Relaxed structures: amorphous Ga79In11W10 oxide

A learned potential made each cell by melting and quenching, and DFT then relaxed it at 0 K.

A cell of the glass, with its volume free (Ga30In4O63W4), relaxed in r2SCAN+rVV10:
101
Lattice="10.642 0 0 0 10.642 0 0 0 10.642" pbc="T T T"
O 3.218 7.669 0.291
O 4.937 0.887 0.415
O 1.081 2.923 0.415
Ga 10.033 5.896 0.436
O 3.7 4.921 0.497
Ga 9.849 2.662 0.575
O 1.206 5.576 0.866
O 7.661 1.01 0.964
Ga 7.366 5.044 0.957
Ga 2.013 8.92 0.954
O 2.252 0.14 1.128
Ga 4.604 6.484 1.23
O 3.424 2.532 1.435
O 9.095 4.342 1.354
Ga 2.16 4.056 1.532
O 9.532 9.621 1.75
W 4.007 0.757 2.031
O 9.772 6.975 1.979
O 6.75 9.135 1.991
O 6.361 6.089 2.105
W 7.939 10.366 2.216
O 4.059 9.584 2.271
O 9.827 2.081 2.4
O 1.331 8.5 2.599
O 7.199 3.583 2.875
O 5.511 1.218 2.983
O 3.936 6.655 3.043
O 1.922 4.247 3.3
W 8.981 3.359 3.387
W 10.512 7.824 3.426
O 2.978 1.149 3.666
Ga 6.872 6.904 3.746
Ga 4.133 8.39 3.668
O 7.946 0.293 3.902
Ga 5.926 2.762 3.944
O 9.813 4.818 3.935
O 4.444 3.787 4.007
O 8.527 7.523 4.202
Ga 2.729 2.946 4.4
O 5.839 8.361 4.354
O 0.748 6.679 4.476
Ga 4.257 5.565 4.627
O 10.209 9.168 4.682
O 8.619 2.613 4.913
O 2.979 9.097 4.893
O 0.865 2.81 4.986
Ga 0.815 4.779 4.952
O 6.211 5.644 5.026
Ga 3.079 0.293 5.432
O 2.661 4.937 5.645
Ga 7.763 0.88 5.672
O 6.292 2.073 5.651
Ga 8.808 8.614 5.816
O 3.321 2.169 6.039
O 4.151 6.971 5.985
Ga 0.429 1.567 6.2
Ga 2.623 7.908 6.315
O 7.434 9.765 6.323
O 1.496 0.085 6.364
In 5.623 8.74 6.441
O 9.386 0.862 6.486
O 4.618 10.623 6.532
O 0.137 4.891 6.777
Ga 4.937 2.462 6.857
Ga 6.408 5.546 6.899
O 0.961 7.78 7.006
O 8.791 7.393 7.185
O 4.945 4.319 7.272
Ga 3.199 4.951 7.416
O 7.732 4.528 7.541
Ga 10.327 6.531 7.501
O 6.189 7.201 7.837
O 3.2 8.877 7.916
O 0.337 2.143 7.99
In 1.149 9.548 8.175
Ga 3.976 0.081 8.33
Ga 9.47 1.067 8.387
Ga 0.34 3.944 8.433
O 9.81 9.895 8.502
O 4.841 1.836 8.615
O 3.25 6.414 8.575
O 7.692 1.578 8.717
O 2.225 4.11 8.797
Ga 7.698 3.474 8.969
O 2.339 0.48 9.079
O 5.263 9.56 9.06
O 0.204 5.899 9.232
Ga 4.273 7.868 9.262
Ga 7.224 7.464 9.476
O 9.459 3.518 9.571
In 6.633 0.196 9.914
Ga 2.162 5.789 9.937
O 7.894 9.106 10.074
In 4.563 3.074 10.333
O 8.263 6.181 10.341
O 5.592 7.046 10.348
O 0.724 8.747 10.279
O 10.185 0.908 10.403
O 6.533 3.819 10.425
Ga 9.709 9.581 10.4
Ga 1.45 1.205 10.49

A cell of the glass, with its volume free (Ga30In4O63W4), relaxed in r2SCAN+rVV10:
101
Lattice="10.8487 0 0 0 10.8487 0 0 0 10.8487" pbc="T T T"
O 10.627 2.684 0.183
In 9.295 0.928 0.26
Ga 7.763 8.356 0.35
In 5.115 6.892 0.468
O 9.527 7.524 0.562
O 7.375 1.926 0.659
O 4.665 4.86 0.773
W 3.862 0.406 0.91
O 4.644 2.166 1.104
O 8.188 10.002 1.188
O 3.264 7.218 1.549
O 6.93 6.961 1.564
O 0.645 5.401 1.722
O 2.493 0.792 1.988
O 4.898 10.307 2.024
In 10.555 3.491 2.069
Ga 9.997 6.7 2.114
O 9.262 1.662 2.304
Ga 4.491 3.629 2.271
Ga 7.436 2.299 2.503
O 2.854 4.613 2.523
O 9.082 5.111 2.498
W 2.158 6.255 2.541
O 6.335 3.891 2.708
Ga 7.285 5.509 2.71
O 0.753 7.594 2.697
Ga 8.444 9.661 2.921
O 9.261 8.051 3.351
O 0.669 2.245 3.526
O 6.36 1.294 3.741
O 3.604 2.52 3.733
Ga 2.148 0.96 3.801
O 1.407 9.999 3.799
Ga 5.471 10.453 3.83
Ga 0.03 8.795 4.047
Ga 9.903 1.624 4.24
O 4.998 8.496 4.189
O 7.148 9.611 4.238
O 9.602 10.524 4.21
O 8.431 2.857 4.284
O 2.51 6.727 4.316
O 6.844 6.072 4.451
In 3.021 8.826 4.459
O 3.827 10.834 4.639
O 4.169 4.699 4.781
O 1.413 4.431 5.091
Ga 6.411 7.79 5.137
W 2.923 3.416 5.248
Ga 7.074 2.149 5.282
Ga 5.74 5.109 5.627
O 0.323 7.805 5.646
O 2.192 1.621 5.66
Ga 8.505 9.994 5.725
Ga 1.295 6.203 5.843
O 10.226 1.944 6.098
O 7.69 0.729 6.293
O 6.108 3.387 6.262
O 7.857 8.301 6.262
O 2.363 9.334 6.332
O 5.397 6.719 6.53
Ga 3.117 0.162 6.569
O 3.494 3.459 6.946
O 10.008 10.016 6.898
Ga 10.455 3.569 6.969
O 0.073 5.351 7.074
Ga 0.744 8.983 7.182
O 2.399 6.429 7.346
O 4.516 0.787 7.467
Ga 10.601 0.878 7.658
Ga 5.038 2.519 7.71
O 8.734 3.834 7.757
Ga 4.062 7.171 7.801
Ga 7.684 8.305 8.096
O 1.312 10.712 8.114
Ga 7.607 0.673 8.16
O 0.546 2.579 8.225
O 4.04 8.916 8.202
O 6.72 9.899 8.162
O 7.625 6.482 8.46
O 6.672 2.109 8.646
Ga 0.992 5.957 8.654
O 0.604 7.867 8.783
O 9.233 0.867 8.977
W 8.551 5.052 9.077
Ga 5.197 9.789 9.233
O 4.673 3.242 9.386
O 4.355 6.305 9.408
O 8.673 8.842 9.516
O 1.935 4.659 9.734
O 10.196 5.482 9.658
Ga 1.208 2.914 9.901
Ga 1.658 10.762 9.926
Ga 3.786 4.669 9.989
Ga 10.378 8.578 10.136
O 5.165 0.463 10.268
O 2.398 1.558 10.299
Ga 5.95 2.248 10.397
O 7.607 4.427 10.386
O 6.049 8.496 10.417
O 3.082 9.887 10.754
O 0.089 10.23 10.76

A cell of the glass, with its volume free (Ga30In4O63W4), relaxed in r2SCAN+rVV10:
101
Lattice="10.7664 0 0 0 10.7664 0 0 0 10.7664" pbc="T T T"
W 5.552 1.223 0.12
O 8.782 5.179 0.072
Ga 7.03 4.561 0.26
W 8.125 9.526 0.264
Ga 2.394 1.416 0.377
O 6.019 6.142 0.38
O 9.618 0.187 0.513
O 2.205 10.356 0.542
O 9.605 8.514 0.63
O 4.716 10.513 0.595
W 1.36 6.048 0.667
Ga 3.42 8.936 0.749
O 1.221 4.23 0.769
Ga 0.507 9.43 0.808
O 3.177 5.873 0.9
O 1.709 7.978 1.09
O 10.059 2.577 1.498
O 5.73 2.068 1.716
O 7.058 9.211 1.667
O 7.539 3.999 1.941
O 10.723 6.111 1.933
Ga 9.004 5.243 2.072
O 4.499 8.053 2.055
O 2.23 1.85 2.153
Ga 5.973 6.821 2.202
Ga 9.81 0.91 2.434
Ga 0.877 3.12 2.385
O 0.27 10.225 2.566
O 7.809 6.657 2.682
O 5.284 5.257 2.923
Ga 6.077 3.508 2.994
O 8.195 1.273 3.262
O 4.932 10.61 3.397
In 6.966 10.387 3.636
In 3.434 1.178 3.714
O 1.547 4.193 3.685
Ga 4.281 8.878 3.728
O 10.663 2.022 3.771
O 9.542 4.608 3.838
O 2.291 6.653 3.816
O 8.729 9.307 3.84
In 3.473 4.971 3.871
O 4.455 2.979 3.952
Ga 8.538 7.491 4.14
Ga 10.592 9.267 4.061
Ga 0.51 5.684 4.173
Ga 8.796 2.857 4.327
O 10.437 7.42 4.281
O 5.837 8.162 4.445
O 2.781 9.37 4.611
O 6.944 3.243 4.689
O 2.197 1.555 5.313
Ga 0.378 1.316 5.423
In 2.108 7.669 5.596
O 0.202 10.205 5.602
Ga 5.306 3.139 5.716
O 4.341 4.806 5.787
O 7.1 10.277 5.833
O 9.378 1.918 5.911
O 8.074 7.443 5.916
O 4.723 1.271 6.143
O 1.017 5.854 6.068
Ga 6.413 8.385 6.214
Ga 8.549 0.415 6.572
Ga 3.008 1.084 6.9
O 3.465 7.272 7.15
Ga 4.629 5.789 7.272
O 0.846 8.189 7.304
Ga 5.834 0.399 7.368
Ga 7.971 6.315 7.38
O 6.173 6.813 7.437
O 5.359 9.389 7.444
O 0.722 1.119 7.45
O 5.674 3.416 7.524
O 9.453 10.076 7.743
O 2.61 10.172 7.699
O 7.419 1.228 7.766
O 8.079 4.539 7.823
Ga 0.5 6.221 7.786
W 0.494 9.921 7.813
O 2.886 2.637 7.945
Ga 3.8 8.77 8.171
O 0.334 4.328 8.335
Ga 1.121 2.717 8.448
Ga 7.329 2.944 8.375
O 9.529 6.518 8.363
Ga 4.417 3.148 8.936
O 5.072 1.102 8.983
O 4.171 5.09 8.961
Ga 9.45 4.698 9.163
O 9.045 2.797 9.326
O 0.542 9.655 9.53
O 1.106 6.387 9.698
O 7.478 8.723 9.653
O 3.935 8.085 9.899
O 6.301 3.194 10.019
O 0.942 1.856 10.068
Ga 4.374 6.297 10.324
Ga 9.905 1.884 10.58
O 3.858 2.42 10.64
O 7.242 0.54 10.653

A cell of the glass, with its volume free (Ga31In5O63W3), relaxed in r2SCAN+rVV10:
102
Lattice="10.8001 0 0 0 10.8001 0 0 0 10.8001" pbc="T T T"
O 6.635 4.122 0.024
O 7.35 1.137 0.052
Ga 6.818 5.988 0.311
O 2.995 7.69 0.399
Ga 4.84 4.113 0.484
O 10.549 6.765 0.475
O 10.331 0.952 0.653
O 2.097 2.144 0.703
Ga 3.785 9.454 1.018
In 8.051 2.971 1.066
O 4.909 5.891 1.121
O 4.374 0.49 1.241
O 5.561 8.733 1.153
W 0.29 5.235 1.358
O 7.648 6.962 1.704
In 9.524 8.129 1.719
O 9.973 3.952 1.9
O 4.509 3.199 1.995
O 8.218 9.701 2.132
Ga 0.205 0.376 2.247
Ga 3.253 1.722 2.189
O 0.378 9.296 2.17
O 1.777 5.446 2.347
In 3.452 6.742 2.401
Ga 6.668 8.625 2.638
O 7.4 1.862 2.705
O 3.37 8.809 2.747
O 7.461 4.444 2.781
O 1.943 0.512 2.892
O 10.045 6.507 3.065
Ga 7.878 0.243 3.446
Ga 8.092 6.034 3.404
Ga 1.746 9.359 3.448
O 9.796 0.694 3.579
O 6.197 10.113 3.743
Ga 4.626 3.811 3.805
O 3.441 2.388 4.014
O 4.322 5.647 3.982
Ga 7.612 3.084 4.068
O 7.072 7.507 4.096
O 1.728 7.729 4.573
Ga 0.002 6.927 4.767
O 9.261 3.276 4.882
O 6.077 3.57 5.015
O 1.163 10.204 5.069
O 7.83 1.069 5.213
Ga 2.558 1.221 5.181
Ga 10.023 1.598 5.183
O 8.665 5.887 5.243
O 3.599 10.497 5.235
Ga 5.362 9.862 5.39
O 9.709 8.285 5.479
O 0.962 2.072 5.602
Ga 4.565 6.489 5.649
Ga 7.807 7.505 5.919
O 4.335 8.279 5.863
Ga 2.595 8.997 5.916
O 0.411 5.615 6.034
Ga 9.629 4.559 6.217
O 7.129 9.347 6.226
Ga 10.717 9.575 6.302
O 6.222 6.281 6.411
O 9.699 0.294 6.569
Ga 6.501 4.484 6.64
O 3.355 5.536 6.638
O 5.72 0.394 6.817
W 7.706 0.238 6.969
O 3.044 1.807 6.999
Ga 1.222 2.514 7.44
O 10.227 3.136 7.403
O 1.382 8.995 7.358
O 8.119 4.513 7.47
Ga 1.57 5.889 7.516
O 5.252 3.505 7.611
Ga 4.758 1.691 7.658
O 7.487 1.867 7.826
O 8.455 7.574 7.785
Ga 3.678 4.331 8.028
O 1.856 4.123 8.103
Ga 8.728 3.102 8.489
O 8.342 10.3 8.468
O 0.021 6.474 8.565
O 2.687 6.959 8.688
O 1.14 1.579 9.091
W 9.374 7.289 9.262
O 4.396 1.729 9.529
In 1.653 8.558 9.488
O 5.473 10.034 9.53
O 5.812 6.933 9.718
O 10.424 8.905 9.745
O 3.893 4.715 9.829
O 8.423 5.963 10.019
Ga 2.69 1.113 10.057
Ga 3.976 6.58 10.064
O 9.359 2.968 10.17
Ga 6.322 8.63 10.205
O 2.603 10.127 10.436
O 8.173 8.556 10.454
In 8.913 10.575 10.454
Ga 5.605 0.696 10.621
Ga 0.369 2.486 10.574
O 0.869 4.367 10.722

A cell of the glass, with its volume free (Ga30In4O63W4), relaxed in r2SCAN+rVV10:
101
Lattice="10.7655 0 0 0 10.7655 0 0 0 10.7655" pbc="T T T"
O 3.592 4.744 0.185
O 7.828 7.543 0.399
O 0.392 0.387 0.451
O 5.136 7.05 0.526
Ga 3.536 1.236 0.65
O 0.626 5.512 0.673
Ga 9.717 6.483 0.668
W 4.312 8.695 0.677
Ga 6.675 2.42 0.825
Ga 2.381 5.928 0.962
Ga 6.704 5.855 0.975
O 3.321 10.223 1.067
Ga 10.208 1.819 1.282
O 5.992 4.112 1.413
O 2.771 7.757 1.424
In 0.044 9.417 1.437
O 8.413 2.403 1.528
O 8.477 5.404 1.587
O 5.624 9.332 1.806
O 3.053 2.481 1.887
Ga 4.23 4.013 2.015
In 7.718 8.274 2.306
O 9.831 7.701 2.507
O 6.12 1.458 2.555
O 10.525 3.179 2.583
Ga 8.804 3.947 2.612
O 3.254 5.499 2.636
O 10.017 0.202 2.793
O 6.494 6.731 2.854
O 1.407 9.389 2.964
Ga 2.613 8.097 3.312
Ga 5.69 10.598 3.302
O 7.461 9.77 3.572
Ga 3.113 2.162 3.781
O 4.619 3.293 3.784
O 3.809 0.328 3.932
O 7.566 4.005 4.035
Ga 6.345 2.572 4.093
Ga 10.453 6.874 4.101
Ga 0.819 10.66 4.086
Ga 8.808 0.096 4.221
O 1.395 1.565 4.214
O 1.548 6.849 4.164
O 4.188 8.436 4.191
Ga 0.447 3.23 4.291
O 9.925 5.144 4.305
Ga 5.523 7.101 4.349
Ga 2.863 5.424 4.528
O 2.155 3.772 4.562
O 7.785 1.427 4.815
O 4.69 5.654 5.067
O 5.683 10.529 5.322
O 10.266 10.493 5.416
Ga 8.663 4.394 5.516
O 9.423 7.633 5.496
O 9.909 2.984 5.584
O 1.988 9.935 5.593
O 6.684 7.411 5.788
W 3.892 10.235 5.77
O 5.886 2.508 5.977
O 7.928 9.814 6.3
Ga 6.94 0.964 6.437
O 2.601 5.657 6.419
In 5.513 4.45 6.506
W 8.121 8.142 6.658
O 3.652 0.83 6.847
O 4.176 8.847 6.916
Ga 0.688 10.535 6.872
O 7.579 4.84 6.984
Ga 9.956 2.344 7.293
O 8.545 1.227 7.546
O 0.801 7.141 7.48
O 0.755 1.478 7.654
O 6.137 0.547 8.108
W 2.232 6.179 8.076
O 9.739 3.849 8.23
O 9.272 8.233 8.215
O 4.663 3.763 8.272
Ga 5.064 8.083 8.318
O 6.883 8.087 8.307
O 4.237 6.41 8.407
In 4.528 1.726 8.642
O 0.824 9.946 8.597
O 1.624 4.682 8.822
Ga 8.066 4.439 8.956
Ga 0.41 8.205 9.003
Ga 7.648 0.985 9.163
Ga 0.968 1.063 9.544
Ga 4.825 5.019 9.631
O 2.129 7.372 9.586
O 2.774 1.359 9.727
Ga 8.136 8.642 9.7
O 4.62 9.192 9.732
O 7.465 2.736 9.772
Ga 0.036 4.358 9.813
O 6.616 5.356 9.825
O 9.373 5.586 9.815
O 8.141 10.375 10.244
O 0.093 2.619 10.402
O 10.307 8.166 10.649
O 5.212 1.631 10.709

A cell of the glass, with its volume free (Ga30In4O63W4), relaxed in r2SCAN+rVV10:
101
Lattice="10.7948 0 0 0 10.7948 0 0 0 10.7948" pbc="T T T"
O 5.178 8.792 0.049
O 7.338 7.61 0.112
O 9.918 8.113 0.342
Ga 6.946 9.432 0.262
O 0.62 9.982 0.318
In 7.907 1.658 0.363
O 10.071 1.758 0.606
Ga 8.816 6.685 0.625
O 3.612 3.232 0.693
O 3.65 0.025 0.798
Ga 2.28 6.404 0.771
In 0.755 3.347 1.065
Ga 4.137 9.161 1.514
Ga 3.567 1.676 1.629
O 7.222 10.766 1.604
O 2.739 7.97 1.727
O 1.46 5.162 1.816
O 5.544 6.526 1.832
O 7.619 3.183 1.91
Ga 10.472 9.017 1.869
O 1.714 1.759 1.99
O 8.91 6.13 2.388
O 10.235 3.614 2.769
O 4.978 1.446 2.877
O 0.459 7.601 2.853
O 8.8 8.877 2.979
O 5.149 9.181 3.012
Ga 6.115 10.705 3.134
O 0.078 10.269 3.207
Ga 0.519 1.232 3.252
In 0.014 5.616 3.314
W 8.485 3.125 3.451
W 5.442 6.242 3.546
Ga 2.135 7.981 3.519
O 9.369 1.449 3.574
O 5.528 4.473 3.638
Ga 8.573 7.283 3.84
O 3.769 6.75 3.998
O 2.636 9.722 4.032
Ga 9.124 10.395 4.048
O 3.075 3.077 4.098
Ga 4.933 2.739 4.188
O 6.829 7.053 4.388
O 7.106 2.361 4.48
O 8.452 4.599 4.528
O 7.283 10.515 4.569
O 0.973 1.776 4.92
O 0.637 4.558 5.023
O 1.758 7.32 5.216
O 9.665 6.703 5.268
O 4.448 0.453 5.487
W 1.867 3.333 5.455
W 3.268 10 5.7
O 5.121 2.869 5.986
Ga 3.361 6.609 6.022
O 9.47 10.298 5.95
O 3.069 4.668 6.159
O 4.1 8.518 6.232
Ga 9.057 5.119 6.339
O 5.192 5.992 6.273
Ga 6.938 2.691 6.388
Ga 7.566 10.19 6.363
O 8.836 3.158 6.614
O 1.807 10.397 6.74
In 0.473 7.169 6.778
Ga 4.722 4.296 7.136
O 7.161 8.686 7.131
O 1.714 2.689 7.162
Ga 0.026 10.306 7.212
Ga 6.413 7.071 7.256
O 7.316 1.033 7.364
O 10.548 5.382 7.533
O 7.841 5.859 7.589
O 2.428 6.755 7.652
O 6.395 3.725 7.89
Ga 9.012 1.994 8.039
O 10.748 8.688 8.139
O 4.501 0.119 8.454
O 10.307 0.774 8.485
O 5.293 7.158 8.728
O 3.883 3.755 8.76
Ga 6.107 0.748 8.935
Ga 2.275 2.895 8.889
Ga 3.462 7.395 8.988
Ga 7.609 4.608 9.092
Ga 10.794 5.312 9.347
O 8.471 2.929 9.475
O 2.521 8.917 9.534
O 2.019 1.221 9.679
O 0.922 3.781 9.823
Ga 3.29 10.59 9.764
O 7.526 10.669 9.796
Ga 0.612 8.501 9.919
O 1.062 6.66 10.109
O 9.132 5.377 10.16
Ga 0.292 0.765 10.267
O 5.949 2.02 10.296
Ga 4.969 3.614 10.31
O 6.252 4.98 10.358
O 3.753 6.284 10.512
Ga 5.635 6.809 10.603
